Relaxed surfaces of ZrScPb2Ni2 (P-4m2)

Miller indices refer to the conventional cell with roughly a = 4.4 Å, c = 6.2 Å. A slab's termination, or an adsorbate's site, needn't be the most stable one. Unless it was free, the lattice is the bulk crystal's, which may come from another functional.

A (101) slab (4 Ni, 4 Pb, 2 Sc and 2 Zr atoms), relaxed in RPBE with the first 6 atoms held:
12
Lattice="4.4642 0 0 0 7.7461 0 0 0 20.4724" pbc="T T F"
Sc 2.232 3.861 6.417
Zr 0 0.015 6.461
Ni 2.232 1.265 7.142
Ni 0 5.194 7.182
Pb 0 2.587 8.074
Pb 2.232 6.46 8.074
Sc 2.232 1.303 9.904
Zr 0 5.171 9.914
Ni 2.232 6.433 10.825
Ni 0 2.618 10.887
Pb 0 0.015 11.576
Pb 2.232 3.88 11.642

A (101) slab with C added as an adsorbate (1 C, 8 Ni, 8 Pb, 4 Sc and 4 Zr atoms), relaxed in RPBE with the first 12 atoms held:
25
Lattice="-8.9284 0 0 -4.4642 -7.7461 0 0 0 20.4724" pbc="T T F"
Pb -8.928 -7.726 6.418
Pb -4.464 -7.726 6.418
Pb -6.696 -3.866 6.356
Pb -2.232 -3.866 6.356
Ni -8.928 -5.124 7.142
Ni -4.464 -5.124 7.142
Ni -6.696 -1.307 7.182
Ni -2.232 -1.307 7.182
Sc -11.16 -6.446 8.074
Sc -6.696 -6.446 8.074
Zr -8.928 -2.573 8.074
Zr -4.464 -2.573 8.074
Pb -8.886 -5.123 9.895
Pb -4.506 -5.123 9.895
Pb -6.696 -1.312 9.873
Ni -11.16 -6.428 10.512
Ni -8.884 -2.544 10.912
Ni -4.509 -2.544 10.912
Ni -6.696 -6.404 11.042
Pb -2.232 -1.321 11.512
Sc -6.696 -3.854 11.588
Zr -12.96 -7.493 11.85
Zr -9.361 -7.493 11.85
Sc -11.16 -4.422 11.962
C -11.16 -6.569 12.62

A (101) slab with C added as an adsorbate (1 C, 8 Ni, 8 Pb, 4 Sc and 4 Zr atoms), relaxed in RPBE with the first 12 atoms held:
25
Lattice="-8.9284 0 0 -4.4642 -7.7461 0 0 0 20.4724" pbc="T T F"
Pb -8.928 -7.726 6.418
Pb -4.464 -7.726 6.418
Pb -6.696 -3.866 6.356
Pb -2.232 -3.866 6.356
Ni -8.928 -5.124 7.142
Ni -4.464 -5.124 7.142
Ni -6.696 -1.307 7.182
Ni -2.232 -1.307 7.182
Sc -11.16 -6.446 8.074
Sc -6.696 -6.446 8.074
Zr -8.928 -2.573 8.074
Zr -4.464 -2.573 8.074
Pb -8.908 -5.227 9.932
Pb -4.484 -5.227 9.932
Pb -6.696 -1.358 9.858
Pb -2.232 -1.215 9.948
Ni -8.917 -2.57 10.77
Ni -4.475 -2.57 10.77
Ni -11.16 -6.412 10.856
Ni -6.697 -6.441 11.002
Sc -2.232 -3.85 11.485
Sc -6.697 -3.884 11.615
Zr -8.79 -0.096 11.779
Zr -4.603 -0.095 11.779
C -11.16 -7.62 12.304

A (101) slab with C added as an adsorbate (1 C, 8 Ni, 8 Pb, 4 Sc and 4 Zr atoms), relaxed in RPBE with the first 12 atoms held:
25
Lattice="-8.9284 0 0 -4.4642 -7.7461 0 0 0 20.4724" pbc="T T F"
Pb -8.928 -7.726 6.418
Pb -4.464 -7.726 6.418
Pb -6.696 -3.866 6.356
Pb -2.232 -3.866 6.356
Ni -8.928 -5.124 7.142
Ni -4.464 -5.124 7.142
Ni -6.696 -1.307 7.182
Ni -2.232 -1.307 7.182
Sc -11.16 -6.446 8.074
Sc -6.696 -6.446 8.074
Zr -8.928 -2.573 8.074
Zr -4.464 -2.573 8.074
Pb -6.696 -1.287 9.716
Pb -2.232 -1.189 10.05
Pb -8.849 -5.186 10.054
Pb -4.543 -5.186 10.054
Ni -11.16 -6.456 10.779
Ni -6.696 -6.453 10.79
Ni -8.931 -2.557 10.754
Ni -4.461 -2.557 10.753
Sc -2.232 -3.85 11.502
Sc -6.696 -3.16 12.042
Zr -8.358 -0.338 11.986
Zr -5.034 -0.338 11.985
C -6.696 -1.176 12.924

A (101) slab (8 Ni, 8 Pb, 4 Sc and 4 Zr atoms), relaxed in RPBE with the first 12 atoms held:
24
Lattice="-8.9284 0 0 -4.4642 -7.7461 0 0 0 20.4724" pbc="T T F"
Pb -8.928 -7.726 6.418
Pb -4.464 -7.726 6.418
Pb -6.696 -3.866 6.356
Pb -2.232 -3.866 6.356
Ni -8.928 -5.124 7.142
Ni -4.464 -5.124 7.142
Ni -6.696 -1.307 7.182
Ni -2.232 -1.307 7.182
Sc -11.16 -6.446 8.074
Sc -6.696 -6.446 8.074
Zr -8.928 -2.573 8.074
Zr -4.464 -2.573 8.074
Pb -8.929 -5.154 9.904
Pb -4.464 -5.154 9.904
Pb -6.696 -1.284 9.906
Pb -2.232 -1.284 9.906
Ni -8.927 -2.545 10.82
Ni -4.465 -2.545 10.82
Ni -11.16 -6.476 10.921
Ni -6.696 -6.475 10.908
Zr -8.929 -7.726 11.543
Zr -4.463 -7.726 11.543
Sc -11.16 -3.882 11.589
Sc -6.696 -3.882 11.592
